Relaxed point defects in GeY3N2 (C2/m)

Each is one defect in a periodic cell, named by the atoms that it adds and removes. Nearby atoms may have rearranged, and its site needn't be the most stable one. Unless it was free, the lattice is the bulk crystal's, which may come from another functional.

One N vacancy (Ge8N15Y24), relaxed in r2SCAN:
47
Lattice="-0.5796 -6.9558 6.1043 0.5796 -6.9558 -6.1043 10.0291 8.6948 0.0475" pbc="T T T"
Y 2.784 -5.255 -5.88
N 6.892 -1.729 -5.419
Ge 0.462 -7.125 -4.87
Y 5.412 -3.47 -4.585
N 3.865 -5.229 -3.669
N 3.828 -1.743 -3.656
Y 8.023 -1.758 -3.239
Y 8.05 1.757 -3.233
Y 2.51 -6.957 -2.897
Y 2.548 -3.503 -2.776
N 6.681 -3.493 -2.375
N 6.725 -0.002 -2.391
Y 5.163 -5.146 -1.507
Y 5.173 -1.732 -1.46
Y 5.175 1.742 -1.453
Ge 0.135 -6.848 -1.23
Ge 10.098 -1.941 -1.186
Ge 10.09 5.52 -1.196
N 3.651 -3.482 -0.606
N 3.673 0.008 -0.628
Y 7.688 -6.942 -0.189
Y 7.795 -3.505 -0.169
Y 7.855 -0.002 -0.179
Y 7.833 3.505 -0.166
Y 2.273 -1.716 0.231
Y 2.064 -8.779 0.288
Y 2.082 -5.089 0.299
N 6.307 -5.226 0.693
N 6.372 -1.741 0.672
N 6.364 1.753 0.668
Ge -0.114 -10.629 1.26
Ge -0.123 -3.147 1.292
Ge 9.904 1.846 1.302
Y 4.851 -3.483 1.539
Y 4.868 0.007 1.535
Y 4.86 -6.949 1.64
N 3.271 -5.194 2.452
N 3.318 -1.725 2.453
Y 7.442 -1.724 2.845
Y 7.425 1.741 2.836
Y 1.979 -6.947 3.309
Y 1.985 -3.445 3.343
N 6.138 -3.455 3.739
N 6.09 0.005 3.703
Y 4.598 -1.805 4.602
Ge 9.514 1.532 4.869
N 3.052 -3.47 5.504
